Relaxed structures: Pmmn RuB2(100) on R-3c Al2O3(0001)

2 cells of RuB2(100) on 2 of Al2O3(0001), with [010] along [1-210]; the film is strained by +2.2% and +1.9% in the plane and −1.0% along its normal. The learned potential PET-MAD placed the film on the substrate, for up to three pairs of terminations. DFT then relaxed up to 6 Å on each side of the interface, with the rest of the substrate held and the rest of the film rigid, and the same atoms of each slab alone.

The interface (32 Al, 32 B, 48 O and 16 Ru atoms), relaxed in r2SCAN+rVV10:
128
Lattice="4.7491 0 0 0 8.2256 0 0 0 40.96" pbc="T T F"
Al 0.001 2.742 6.811
Al 2.375 6.855 6.811
O 3.249 0.062 7.003
O 0.804 1.268 7.003
O 3.071 2.781 7.003
O 0.875 4.175 7.003
O 3.178 5.381 7.003
O 0.697 6.894 7.003
Al 2.375 1.37 7.886
Al 0 5.483 7.886
Al 0 0 8.149
Al 2.375 4.112 8.149
O 1.634 2.649 9.149
O 4.009 6.762 9.149
O 1.637 0.089 9.15
O 3.853 1.371 9.151
O 4.012 4.202 9.15
O 1.478 5.484 9.151
Al 0 2.741 10.025
Al 2.375 6.854 10.025
Al 2.374 1.371 10.482
Al 0 5.484 10.482
O 0.727 1.482 11.327
O 3.295 2.742 11.327
O 0.727 4.001 11.327
O 3.102 5.595 11.327
O 0.92 6.855 11.327
O 3.102 8.114 11.327
Al 0 0 12.165
Al 2.375 4.113 12.165
Al 0 2.742 12.648
Al 2.375 6.855 12.648
O 1.454 0 13.486
O 4.022 1.26 13.486
O 1.647 2.853 13.486
O 3.829 4.113 13.486
O 1.647 5.372 13.486
O 4.022 6.966 13.486
Al 2.375 1.371 14.324
Al 0 5.484 14.324
Al 0 0 14.807
Al 2.375 4.113 14.807
O 3.102 0.111 15.645
O 0.92 1.371 15.645
O 3.102 2.631 15.645
O 0.727 4.224 15.645
O 3.295 5.484 15.645
O 0.727 6.743 15.645
Al 0 2.742 16.483
Al 2.375 6.855 16.483
Al 2.375 1.371 16.965
Al 0 5.484 16.965
O 4.022 1.482 17.803
O 1.454 2.742 17.803
O 4.022 4.001 17.803
O 1.647 5.595 17.803
O 3.829 6.855 17.803
O 1.647 8.114 17.803
Al 2.368 4.114 18.642
Al 0.006 8.212 18.626
Al 4.733 2.748 19.139
Al 2.373 6.843 19.111
O 3.309 0.007 19.901
O 3.11 5.369 19.937
O 0.73 6.969 19.938
O 0.756 1.309 19.97
O 3.044 2.838 20.019
O 0.881 4.078 20.048
Al 2.425 1.279 20.821
Al 4.721 5.531 20.977
Al 0.017 0.041 21.23
Al 2.345 4.193 21.243
O 1.602 0.176 22.033
O 3.86 1.396 22.046
O 1.475 5.511 22.045
O 3.992 6.876 22.044
O 3.892 4.257 22.123
Al 2.333 6.915 22.58
Al 4.551 2.807 22.796
O 1.591 2.879 22.801
B 2.099 2.825 24.158
Ru 3.061 0.825 24.714
Ru 3.086 5.013 24.742
B 2.216 6.971 24.734
B 3.932 6.992 24.728
B 3.74 2.888 24.789
B 1.574 1.744 25.831
B 4.49 1.715 25.931
Ru 0.655 3.708 25.883
Ru 0.69 7.839 25.913
B 1.591 5.799 25.952
B 4.549 5.81 25.958
B 2.098 2.853 27.321
Ru 3.026 0.879 27.43
B 3.95 2.863 27.356
Ru 3.047 4.99 27.45
B 2.131 6.974 27.375
B 3.972 6.974 27.367
Ru 0.665 3.731 28.746
B 1.584 1.748 28.781
B 4.482 1.745 28.787
B 1.587 5.858 28.795
B 4.492 5.857 28.798
Ru 0.66 7.849 28.759
Ru 3.035 0.903 30.234
B 2.113 2.895 30.21
B 3.957 2.897 30.211
Ru 3.035 5.016 30.234
B 2.113 7.007 30.21
B 3.957 7.01 30.211
B 1.571 1.785 31.633
B 4.497 1.786 31.633
Ru 0.661 3.764 31.553
B 1.571 5.898 31.633
B 4.497 5.899 31.633
Ru 0.661 7.877 31.553
Ru 3.037 0.957 33.117
B 2.132 2.954 33.075
B 3.942 2.955 33.076
Ru 3.037 5.07 33.117
B 2.132 7.067 33.075
B 3.942 7.068 33.076
B 1.504 1.785 34.312
B 4.564 1.786 34.317
Ru 0.66 3.789 34.269
B 1.504 5.898 34.312
B 4.564 5.899 34.317
Ru 0.66 7.902 34.269

The strained slab of Pmmn RuB2(100) alone (32 B and 16 Ru atoms), relaxed in r2SCAN+rVV10:
48
Lattice="4.7491 0 0 0 8.2256 0 0 0 23.04" pbc="T T F"
B 2.096 2.795 6.645
B 3.801 2.794 6.645
B 2.096 6.907 6.645
B 3.801 6.907 6.645
Ru 2.949 0.8 6.782
Ru 2.949 4.913 6.782
B 1.479 1.663 7.931
B 4.418 1.663 7.931
Ru 0.574 3.674 7.851
B 1.479 5.776 7.931
B 4.418 5.776 7.931
Ru 0.574 7.787 7.851
B 2.024 2.828 9.363
B 3.874 2.828 9.363
B 2.024 6.941 9.363
B 3.874 6.941 9.363
Ru 2.949 0.85 9.473
Ru 2.949 4.963 9.473
Ru 0.574 3.716 10.747
Ru 0.574 7.829 10.747
B 1.501 1.729 10.805
B 4.397 1.729 10.805
B 1.501 5.842 10.805
B 4.397 5.842 10.805
Ru 2.949 0.892 12.249
B 2.027 2.884 12.225
B 3.872 2.886 12.226
Ru 2.949 5.005 12.249
B 2.027 6.997 12.225
B 3.872 6.999 12.226
B 1.485 1.774 13.648
B 4.411 1.775 13.649
Ru 0.575 3.753 13.569
B 1.485 5.887 13.648
B 4.411 5.888 13.649
Ru 0.575 7.866 13.569
Ru 2.951 0.947 15.132
B 2.046 2.943 15.09
B 3.856 2.944 15.091
Ru 2.951 5.059 15.132
B 2.046 7.056 15.09
B 3.856 7.057 15.091
B 1.418 1.774 16.328
B 4.478 1.775 16.332
Ru 0.575 3.778 16.284
B 1.418 5.887 16.328
B 4.478 5.888 16.332
Ru 0.575 7.891 16.284
